Relaxed surfaces of TcTi2O6 (P2/m)

Miller indices refer to the conventional cell with roughly a = 19.6 Å, b = 3.0 Å, c = 13.1 Å, beta = 90.1°. A slab's termination, or an adsorbate's site, needn't be the most stable one. Unless it was free, the lattice is the bulk crystal's, which may come from another functional.

A (001) slab (96 O, 16 Tc and 32 Ti atoms), relaxed in r2SCAN with the first 60 atoms held:
144
Lattice="5.9528 0 0 -0.012 19.6672 0 0 0 27.0849" pbc="T T F"
Ti 0.001 8.23 11.847
Ti 2.978 8.23 11.847
Tc 2.962 1.645 11.891
Tc 5.938 1.645 11.891
O 2.954 3.631 11.882
O 5.931 3.631 11.882
Tc 1.486 4.948 11.871
Tc 4.462 4.948 11.871
O 2.967 6.269 11.875
O 5.943 6.269 11.875
O -0.007 10.199 11.899
O 2.97 10.199 11.899
O 2.967 12.708 11.907
O 5.944 12.708 11.907
Tc -0.001 14.7 11.893
Tc 2.976 14.7 11.893
O 0.008 16.689 11.878
O 2.985 16.689 11.878
Tc 1.469 18.008 11.871
Tc 4.445 18.008 11.871
O 0.009 19.326 11.889
O 2.985 19.326 11.889
Ti 1.488 11.444 11.975
Ti 4.464 11.444 11.975
O 1.492 1.65 13.212
O 4.468 1.65 13.212
O 1.482 8.217 13.18
O 4.458 8.217 13.18
O 1.468 14.707 13.217
O 4.445 14.707 13.217
O 1.498 4.955 13.868
O 4.474 4.955 13.868
O 1.484 11.445 13.905
O 4.46 11.445 13.905
O 1.474 18.011 13.873
O 4.45 18.011 13.873
Ti 1.478 8.218 15.11
Ti 4.454 8.218 15.11
O 2.957 0.336 15.196
O 5.934 0.336 15.196
Tc 1.497 1.654 15.214
Tc 4.474 1.654 15.214
O 2.958 2.972 15.207
O 5.934 2.972 15.207
Tc 2.967 4.962 15.192
Tc 5.943 4.962 15.192
O -0.002 6.954 15.178
O 2.975 6.954 15.178
O -0.004 9.463 15.186
O 2.973 9.463 15.186
Ti 2.965 11.432 15.237
Ti 5.941 11.432 15.237
O -0.001 13.393 15.209
O 2.975 13.393 15.209
Tc 1.48 14.713 15.214
Tc 4.456 14.713 15.214
O 0.012 16.03 15.203
O 2.988 16.03 15.203
Tc 0.004 18.017 15.194
Tc 2.98 18.017 15.194
O 1.5 4.926 7.4
O 4.477 4.926 7.4
O 1.481 18.029 7.4
O 4.457 18.029 7.4
O 1.518 11.461 7.497
O 4.495 11.461 7.497
O 0.004 0.424 8.432
O 2.981 0.424 8.432
O 0.004 2.863 8.434
O 2.98 2.863 8.434
O 0.004 15.969 8.44
O 2.98 15.969 8.44
Ti 0.031 4.917 8.459
Ti 3.008 4.917 8.459
O 0.009 6.978 8.453
O 2.985 6.978 8.453
O 0.013 9.401 8.476
O 2.989 9.401 8.476
O 0.009 13.533 8.458
O 2.986 13.533 8.458
Ti 2.953 18.021 8.459
Ti 5.93 18.021 8.459
Ti 0.086 11.476 8.567
Ti 3.062 11.476 8.567
Ti 1.489 1.638 8.7
Ti 4.465 1.638 8.7
Ti 1.496 8.198 8.733
Ti 4.473 8.198 8.733
Ti 1.492 14.745 8.709
Ti 4.468 14.745 8.709
O 1.474 4.935 9.914
O 4.451 4.935 9.914
O 1.502 18.024 9.912
O 4.478 18.024 9.912
O 1.459 11.458 10.018
O 4.435 11.458 10.018
O 1.481 1.642 10.531
O 4.458 1.642 10.531
O 1.483 14.723 10.538
O 4.46 14.723 10.538
O 1.487 8.207 10.578
O 4.464 8.207 10.578
O 1.482 4.939 16.547
O 4.459 4.939 16.547
O 1.478 11.454 16.507
O 4.455 11.454 16.507
O 1.485 18.02 16.554
O 4.461 18.02 16.554
O 1.507 8.204 17.067
O 4.483 8.204 17.067
O 1.464 1.638 17.172
O 4.441 1.638 17.172
O 1.492 14.727 17.171
O 4.468 14.727 17.171
Ti 1.474 4.917 18.376
Ti 4.45 4.917 18.376
Ti 1.469 11.464 18.352
Ti 4.446 11.464 18.352
Ti 1.477 18.024 18.385
Ti 4.454 18.024 18.385
Ti 2.88 8.185 18.518
Ti 5.856 8.185 18.518
Ti 0.013 1.641 18.625
Ti 2.989 1.641 18.625
O 2.962 3.692 18.645
O 5.939 3.692 18.645
O 2.957 6.129 18.627
O 5.933 6.129 18.627
O 2.953 10.261 18.609
O 5.93 10.261 18.609
O 2.957 12.684 18.632
O 5.933 12.684 18.632
Ti 2.935 14.745 18.626
Ti 5.911 14.745 18.626
O 2.962 16.798 18.651
O 5.939 16.798 18.651
O 2.961 19.237 18.653
O 5.938 19.237 18.653
O 1.448 8.201 19.588
O 4.424 8.201 19.588
O 1.485 1.633 19.685
O 4.462 1.633 19.685
O 1.466 14.736 19.685
O 4.442 14.736 19.685

A (100) slab (96 O, 16 Tc and 32 Ti atoms), relaxed in r2SCAN with the first 88 atoms held:
144
Lattice="5.9528 0 0 0.0008 13.1047 0 0 0 33.65" pbc="T T F"
Ti 1.495 4.945 11.847
Ti 4.471 4.945 11.847
O 1.509 0.329 11.867
O 4.485 0.329 11.867
Tc 0.001 1.652 11.86
Tc 2.978 1.652 11.86
O 1.496 2.979 11.867
O 4.473 2.979 11.867
O 1.493 6.922 11.9
O 4.469 6.922 11.9
O 1.489 9.438 11.901
O 4.465 9.438 11.901
Tc 1.498 11.436 11.874
Tc 4.474 11.436 11.874
Ti 0.015 8.17 11.974
Ti 2.992 8.17 11.974
O 0.006 4.933 13.179
O 2.982 4.933 13.179
O 2.966 11.447 13.191
O 5.943 11.447 13.191
O 2.969 1.668 13.85
O 5.945 1.668 13.85
O 0.006 8.172 13.903
O 2.982 8.172 13.903
Ti 0.022 4.943 15.108
Ti 2.999 4.943 15.108
Tc 1.508 1.675 15.168
Tc 4.485 1.675 15.168
O 1.488 3.674 15.177
O 4.465 3.674 15.177
O 1.494 6.189 15.181
O 4.471 6.189 15.181
Ti 1.506 8.166 15.235
Ti 4.482 8.166 15.235
O 1.493 10.13 15.184
O 4.469 10.13 15.184
Tc 2.974 11.457 15.178
Tc 5.95 11.457 15.178
O 1.504 12.778 15.172
O 4.48 12.778 15.172
O 2.969 1.658 16.486
O 5.945 1.658 16.486
O 0.011 8.172 16.458
O 2.988 8.172 16.458
O 0.014 4.941 17.192
O 2.99 4.941 17.192
O 0.033 11.455 17.164
O 3.009 11.455 17.164
Ti 1.495 4.947 18.415
Ti 4.472 4.947 18.415
O 1.497 0.335 18.478
O 4.474 0.335 18.478
Tc 0.027 1.655 18.472
Tc 3.004 1.655 18.472
O 1.508 2.983 18.466
O 4.485 2.983 18.466
O 1.507 6.923 18.469
O 4.483 6.923 18.469
Ti 0.003 8.17 18.542
Ti 2.979 8.17 18.542
O 1.513 9.439 18.472
O 4.489 9.439 18.472
Tc 1.493 11.438 18.482
Tc 4.469 11.438 18.482
O 0.019 4.94 19.747
O 2.995 4.94 19.747
O 0.032 11.445 19.8
O 3.009 11.445 19.8
O 0.035 1.665 20.459
O 3.011 1.665 20.459
O 0.019 8.18 20.471
O 2.995 8.18 20.471
O 1.512 3.674 21.749
O 4.489 3.674 21.749
Ti 0.01 4.943 21.676
Ti 2.986 4.943 21.676
Tc 1.503 1.677 21.776
Tc 4.48 1.677 21.776
O 1.509 6.191 21.75
O 4.485 6.191 21.75
Ti 1.506 8.168 21.802
Ti 4.483 8.168 21.802
O 1.505 10.134 21.783
O 4.481 10.134 21.783
Tc 0.023 11.461 21.79
Tc 3 11.461 21.79
O 1.492 12.784 21.783
O 4.469 12.784 21.783
O 0.032 1.654 7.389
O 3.008 1.654 7.388
O 0.055 8.178 7.483
O 3.031 8.178 7.483
Ti 1.534 1.635 8.448
Ti 4.51 1.635 8.448
O 1.521 10.258 8.443
O 4.497 10.258 8.443
O 1.518 12.692 8.423
O 4.494 12.692 8.423
O 1.518 3.7 8.458
O 4.494 3.7 8.458
O 1.521 6.119 8.477
O 4.497 6.119 8.477
Ti 1.613 8.195 8.558
Ti 4.589 8.195 8.558
Ti 0.022 4.918 8.736
Ti 2.998 4.918 8.737
Ti 0.025 11.465 8.691
Ti 3.001 11.465 8.691
O 0.015 1.649 9.901
O 2.991 1.649 9.901
O 2.954 8.182 10.006
O 5.93 8.182 10.006
O 0.008 11.455 10.523
O 2.984 11.455 10.523
O 0.011 4.927 10.588
O 2.987 4.927 10.588
O 0.017 1.658 23.127
O 2.993 1.658 23.127
O 0.014 8.186 23.062
O 2.99 8.186 23.062
O 0.048 4.931 23.644
O 3.024 4.931 23.644
O 0.01 11.464 23.749
O 2.987 11.464 23.749
Ti 0.003 8.195 24.913
Ti 2.979 8.195 24.913
Ti 0 1.648 24.959
Ti 2.976 1.648 24.959
Ti 1.389 4.918 25.092
Ti 4.365 4.918 25.092
O 1.483 0.42 25.227
O 4.46 0.42 25.227
O 1.48 2.855 25.207
O 4.457 2.855 25.207
O 1.481 6.994 25.173
O 4.457 6.994 25.173
O 1.484 9.413 25.192
O 4.46 9.413 25.192
Ti 1.467 11.478 25.202
Ti 4.444 11.478 25.202
O 2.947 4.935 26.167
O 5.923 4.935 26.167
O 2.969 11.458 26.261
O 5.946 11.458 26.261
